Relaxed structures from a DFT study of gaseous Mo(NtBu)2Me; name: bis(tert-butylimido)(methyl)molybdenum

They can include metastable forms and fragments. An ion may have rearranged or come apart. Learned potentials proposed many of the starting structures.

The neutral form of Mo(NtBu)2Me (9 C, 21 H, 1 Mo and 2 N atoms, doublet), relaxed in ωB97X-D3(BJ):
33
pbc="F F F"
Mo -1.009 1.495 -0.528
C 0.455 -0.468 2.251
C -1.047 -0.191 2.098
C -1.81 -1.488 1.8
C -1.596 0.47 3.371
N -1.24 0.734 1.001
H 0.853 -0.94 1.341
H 0.641 -1.139 3.104
H 1.001 0.473 2.417
H -1.687 -2.211 2.623
H -1.44 -1.947 0.871
H -2.883 -1.28 1.675
H -2.665 0.703 3.251
H -1.479 -0.2 4.238
H -1.059 1.408 3.577
C 0.317 -1.836 -1.725
C 0.81 -0.45 -2.157
C 0.818 -0.342 -3.689
C 2.213 -0.176 -1.597
N -0.086 0.567 -1.65
H 0.965 -2.627 -2.136
H 0.321 -1.921 -0.628
H -0.711 -2.005 -2.08
H -0.193 -0.513 -4.09
H 1.5 -1.089 -4.126
H 1.148 0.661 -4
H 2.201 -0.217 -0.497
H 2.555 0.826 -1.898
H 2.933 -0.922 -1.969
C -0.077 3.389 -0.245
H -0.675 3.999 0.456
H -0.02 3.914 -1.217
H 0.946 3.323 0.157

The cation of Mo(NtBu)2Me (9 C, 21 H, 1 Mo and 2 N atoms, charge +1, singlet), relaxed in ωB97X-D3(BJ):
33
pbc="F F F"
Mo -1.228 1.445 -0.68
C 0.455 -0.282 2.172
C -1.058 -0.088 2.024
C -1.785 -1.416 1.779
C -1.637 0.64 3.246
N -1.297 0.771 0.873
H 0.875 -0.808 1.304
H 0.66 -0.882 3.071
H 0.964 0.687 2.281
H -1.634 -2.081 2.642
H -1.4 -1.921 0.882
H -2.867 -1.254 1.659
H -2.716 0.814 3.125
H -1.485 0.027 4.147
H -1.137 1.608 3.398
C 0.363 -1.865 -1.556
C 0.773 -0.488 -2.085
C 0.75 -0.46 -3.621
C 2.144 -0.055 -1.55
N -0.184 0.514 -1.636
H 1.052 -2.628 -1.948
H 0.406 -1.899 -0.46
H -0.655 -2.126 -1.883
H -0.243 -0.738 -4.005
H 1.483 -1.18 -4.012
H 1.01 0.54 -3.998
H 2.152 -0.035 -0.45
H 2.414 0.943 -1.924
H 2.909 -0.77 -1.89
C 0.073 3.023 -0.271
H -0.452 3.69 0.435
H 0.254 3.532 -1.234
H 1.041 2.742 0.164

The anion of Mo(NtBu)2Me (9 C, 21 H, 1 Mo and 2 N atoms, charge -1, singlet), relaxed in ωB97X-D3(BJ):
33
pbc="F F F"
Mo -0.599 1.536 -0.378
C 0.408 -0.595 2.557
C -1.037 -0.203 2.211
C -1.835 -1.453 1.804
C -1.702 0.458 3.432
N -1.022 0.732 1.121
H 0.89 -1.053 1.68
H 0.445 -1.307 3.402
H 0.986 0.305 2.82
H -1.878 -2.194 2.624
H -1.372 -1.921 0.922
H -2.862 -1.165 1.528
H -2.727 0.77 3.175
H -1.745 -0.23 4.296
H -1.137 1.359 3.723
C 0.441 -1.838 -1.705
C 0.96 -0.482 -2.211
C 0.787 -0.401 -3.737
C 2.446 -0.328 -1.844
N 0.216 0.585 -1.603
H 0.974 -2.684 -2.177
H 0.57 -1.899 -0.613
H -0.636 -1.926 -1.918
H -0.281 -0.482 -3.995
H 1.342 -1.206 -4.254
H 1.151 0.573 -4.104
H 2.558 -0.35 -0.748
H 2.821 0.645 -2.199
H 3.061 -1.133 -2.287
C -0.284 3.678 -0.354
H -0.23 4.151 0.641
H -1.246 4.001 -0.827
H 0.538 4.055 -0.984
